Relaxed structures from a DFT study of the (011) twin boundary in C54 TiSi2

They can include metastable forms and reference structures, such as a clean host or a free molecule. Learned potentials proposed many of the starting structures, and made any amorphous part.

One form of the boundary (TiSi2), relaxed in r2SCAN:
{"group": "Pbcm", "cell": {"a": 4.779, "b": 5.923, "c": 23.911}, "sites": [["Si", "8e", 0.1234, 0.0764, 0.5835], ["Si", "8e", 0.1264, 0.1096, 0.1667], ["Si", "8e", 0.3722, 0.0527, 0.7017], ["Si", "8e", 0.374, 0.0943, 0.04], ["Ti", "4c", 0.1246, 0.75, 0], ["Ti", "4d", 0.1332, 0.7111, 0.75], ["Ti", "8e", 0.3722, 0.7341, 0.6234]]}

The boundary's supercell (128 Si and 64 Ti atoms), relaxed in r2SCAN:
192
Lattice="9.5577 5.9227 0 -9.5577 5.9227 0 0 0 23.9105" pbc="T T T"
Si -2.992 2.402 0.428
Si 1.787 2.402 0.428
Si -6.566 5.364 0.428
Si -1.787 5.363 0.428
Si 2.992 5.363 0.428
Si 7.77 5.363 0.428
Si -2.991 8.325 0.428
Si 1.787 8.325 0.428
Si 0.589 0.453 1.472
Si -5.368 3.415 1.472
Si -0.589 3.415 1.472
Si 4.19 3.415 1.472
Si -4.19 6.376 1.472
Si 0.589 6.376 1.472
Si 5.368 6.376 1.472
Si -0.589 9.337 1.472
Ti -1.778 1.387 2.423
Ti -3.001 4.349 2.423
Ti 1.778 4.348 2.423
Ti 6.557 4.348 2.423
Ti -6.557 7.31 2.423
Ti -1.778 7.31 2.423
Ti 3.001 7.309 2.423
Ti 1.778 10.271 2.423
Si 0.604 2.313 3.458
Si -5.383 5.275 3.458
Si -0.604 5.275 3.458
Si 4.175 5.275 3.458
Si -4.175 8.236 3.458
Si 0.604 8.236 3.458
Si 5.383 8.236 3.458
Si -0.604 11.197 3.458
Si -1.779 3.275 4.298
Si 3 3.275 4.298
Si -7.78 6.237 4.298
Si -3.001 6.237 4.298
Si 1.778 6.237 4.298
Si 6.557 6.237 4.298
Si -1.778 9.198 4.298
Si 3.001 9.198 4.298
Ti -0.636 1.251 5.452
Ti -4.143 4.213 5.451
Ti 0.636 4.213 5.452
Ti 5.415 4.213 5.451
Ti -5.415 7.174 5.451
Ti -0.636 7.174 5.452
Ti 4.143 7.174 5.451
Ti 0.636 10.135 5.452
Si -1.779 3.276 6.605
Si 3 3.275 6.605
Si -7.779 6.237 6.605
Si -3.001 6.236 6.606
Si 1.778 6.237 6.605
Si 6.557 6.237 6.605
Si -1.778 9.198 6.606
Si 3.001 9.198 6.605
Si 0.604 2.313 7.445
Si -5.383 5.275 7.445
Si -0.604 5.274 7.445
Si 4.175 5.275 7.445
Si -4.175 8.236 7.445
Si 0.604 8.236 7.446
Si 5.383 8.236 7.445
Si -0.604 11.197 7.445
Ti -1.778 1.387 8.48
Ti -3.001 4.348 8.48
Ti 1.778 4.348 8.48
Ti 6.557 4.348 8.48
Ti -6.557 7.31 8.48
Ti -1.778 7.309 8.48
Ti 3.001 7.309 8.48
Ti 1.778 10.271 8.48
Si 0.589 0.453 9.431
Si -5.368 3.415 9.431
Si -0.589 3.415 9.431
Si 4.19 3.415 9.431
Si -4.19 6.376 9.431
Si 0.589 6.376 9.431
Si 5.368 6.376 9.431
Si -0.589 9.337 9.431
Si -2.992 2.402 10.475
Si 1.787 2.402 10.475
Si -6.566 5.363 10.475
Si -1.787 5.363 10.476
Si 2.992 5.363 10.475
Si 7.77 5.363 10.475
Si -2.991 8.325 10.475
Si 1.787 8.325 10.475
Ti -0.596 1.481 11.429
Ti -4.183 4.442 11.43
Ti 0.596 4.442 11.429
Ti 5.375 4.442 11.429
Ti -5.375 7.403 11.429
Ti -0.596 7.403 11.429
Ti 4.183 7.403 11.43
Ti 0.596 10.365 11.429
Si -1.787 3.521 12.383
Si 2.991 3.521 12.383
Si -7.77 6.482 12.383
Si -2.992 6.482 12.383
Si 1.787 6.482 12.383
Si 6.566 6.482 12.383
Si -1.787 9.444 12.383
Si 2.992 9.443 12.383
Si 0.589 2.508 13.427
Si -5.368 5.469 13.428
Si -0.589 5.47 13.428
Si 4.19 5.469 13.428
Si -4.19 8.431 13.428
Si 0.589 8.431 13.427
Si 5.368 8.431 13.428
Si -0.589 11.392 13.427
Ti -1.778 1.574 14.378
Ti -3.001 4.536 14.379
Ti 1.778 4.536 14.379
Ti 6.557 4.536 14.378
Ti -6.557 7.497 14.379
Ti -1.778 7.497 14.378
Ti 3.001 7.497 14.379
Ti 1.778 10.459 14.378
Si 0.604 0.648 15.413
Si -5.383 3.61 15.413
Si -0.604 3.609 15.413
Si 4.175 3.61 15.413
Si -4.175 6.571 15.413
Si 0.604 6.571 15.413
Si 5.383 6.571 15.413
Si -0.604 9.532 15.413
Si -3.001 2.647 16.253
Si 1.778 2.648 16.253
Si -6.557 5.609 16.253
Si -1.778 5.609 16.253
Si 3.001 5.609 16.253
Si 7.78 5.609 16.253
Si -3 8.57 16.253
Si 1.779 8.57 16.253
Ti -0.636 1.71 17.407
Ti -4.143 4.672 17.407
Ti 0.636 4.672 17.407
Ti 5.415 4.671 17.407
Ti -5.415 7.633 17.407
Ti -0.636 7.633 17.407
Ti 4.143 7.633 17.407
Ti 0.636 10.594 17.407
Si -3.001 2.648 18.561
Si 1.778 2.648 18.561
Si -6.557 5.609 18.561
Si -1.778 5.609 18.561
Si 3.001 5.609 18.561
Si 7.779 5.609 18.561
Si -3 8.57 18.56
Si 1.779 8.57 18.561
Si 0.604 0.648 19.401
Si -5.383 3.61 19.4
Si -0.604 3.61 19.401
Si 4.175 3.61 19.4
Si -4.175 6.571 19.4
Si 0.604 6.571 19.401
Si 5.383 6.571 19.4
Si -0.604 9.532 19.401
Ti -1.778 1.574 20.435
Ti -3.001 4.536 20.435
Ti 1.778 4.536 20.436
Ti 6.557 4.536 20.435
Ti -6.557 7.498 20.435
Ti -1.778 7.497 20.435
Ti 3.001 7.497 20.436
Ti 1.778 10.459 20.435
Si 0.589 2.508 21.386
Si -5.368 5.47 21.386
Si -0.589 5.469 21.386
Si 4.19 5.47 21.386
Si -4.19 8.431 21.386
Si 0.589 8.431 21.386
Si 5.368 8.431 21.386
Si -0.589 11.392 21.386
Si -1.787 3.521 22.43
Si 2.991 3.521 22.431
Si -7.77 6.482 22.43
Si -2.992 6.482 22.431
Si 1.787 6.482 22.431
Si 6.566 6.482 22.43
Si -1.787 9.443 22.431
Si 2.992 9.443 22.43
Ti -0.596 1.48 23.384
Ti -4.183 4.442 23.385
Ti 0.596 4.442 23.384
Ti 5.375 4.442 23.385
Ti -5.375 7.404 23.385
Ti -0.596 7.403 23.384
Ti 4.183 7.404 23.385
Ti 0.596 10.365 23.384

The cleaved cell (32 Si and 16 Ti atoms), relaxed in r2SCAN:
48
Lattice="4.7789 0 0 0 5.9227 0 0 0 36.9105" pbc="T T F"
Si 4.569 3.08 6.774
Si 4.122 5.34 7.187
Ti 1.828 4.283 8.025
Ti 3.012 1.416 8.076
Si 0.672 0.412 9.008
Si 4.229 3.394 9.094
Si 1.82 2.442 10.007
Si 3.058 5.355 10.002
Ti 4.216 1.479 10.979
Ti 0.652 4.471 11.004
Si 1.833 0.584 11.943
Si 3.027 3.527 11.961
Si 0.62 2.519 12.996
Si 4.228 5.483 13
Ti 3.032 1.592 13.946
Ti 1.813 4.555 13.947
Si 0.636 0.672 14.976
Si 4.209 3.63 14.979
Si 1.815 2.669 15.821
Si 3.031 5.633 15.822
Ti 4.175 1.733 16.975
Ti 0.671 4.692 16.974
Si 1.816 2.673 18.13
Si 3.032 5.635 18.13
Si 0.637 0.671 18.968
Si 4.21 3.632 18.969
Ti 3.035 1.597 20.004
Ti 1.812 4.559 20.003
Si 0.623 2.532 20.955
Si 4.225 5.492 20.956
Si 1.824 0.576 21.998
Si 3.023 3.542 21.999
Ti 4.217 1.502 22.953
Ti 0.63 4.461 22.953
Si 1.83 2.429 23.906
Si 3.02 5.388 23.911
Si 0.636 0.46 24.94
Si 4.227 3.441 24.957
Ti 3.041 1.413 25.901
Ti 1.827 4.346 25.929
Si 0.669 2.299 26.906
Si 4.209 5.312 26.906
Si 1.843 0.342 27.812
Si 3.065 3.276 27.894
Ti 0.628 4.283 28.827
Ti 4.222 1.227 28.886
Si 1.734 2.288 29.724
Si 2.166 0.031 30.137

The cleaved cell (32 Si and 16 Ti atoms), relaxed in r2SCAN:
48
Lattice="4.7789 0 0 0 5.9227 0 0 0 36.9105" pbc="T T F"
Si 0.522 2.114 7.149
Si 4.25 5.048 7.154
Ti 2.971 1.303 8.025
Ti 1.81 4.263 8.029
Si 0.598 0.383 8.947
Si 4.18 3.342 8.96
Si 1.792 2.365 10.009
Si 2.988 5.328 10.012
Ti 4.186 1.42 10.986
Ti 0.597 4.382 10.989
Si 1.796 0.481 11.958
Si 2.986 3.44 11.959
Si 0.593 2.442 12.989
Si 4.189 5.403 12.989
Ti 3.004 1.514 13.941
Ti 1.777 4.476 13.94
Si 0.602 0.591 14.979
Si 4.178 3.552 14.979
Si 1.783 2.595 15.815
Si 2.997 5.555 15.816
Ti 4.141 1.652 16.973
Ti 0.636 4.613 16.974
Si 1.778 2.59 18.123
Si 2.998 5.553 18.124
Si 0.602 0.59 18.967
Si 4.174 3.551 18.967
Ti 2.999 1.514 19.996
Ti 1.776 4.474 19.995
Si 0.585 2.448 20.949
Si 4.189 5.409 20.949
Si 1.788 0.496 21.992
Si 2.985 3.458 21.993
Ti 4.176 1.415 22.948
Ti 0.595 4.378 22.951
Si 1.786 2.34 23.909
Si 2.987 5.301 23.909
Si 0.588 0.371 24.936
Si 4.184 3.326 24.936
Ti 2.978 1.314 25.915
Ti 1.791 4.28 25.91
Si 0.596 2.256 26.893
Si 4.182 5.229 26.89
Si 2.993 3.232 27.919
Si 1.794 0.283 27.97
Ti 4.199 1.204 28.887
Ti 0.58 4.156 28.865
Si 2.928 4.893 29.743
Si 1.885 2.046 29.762
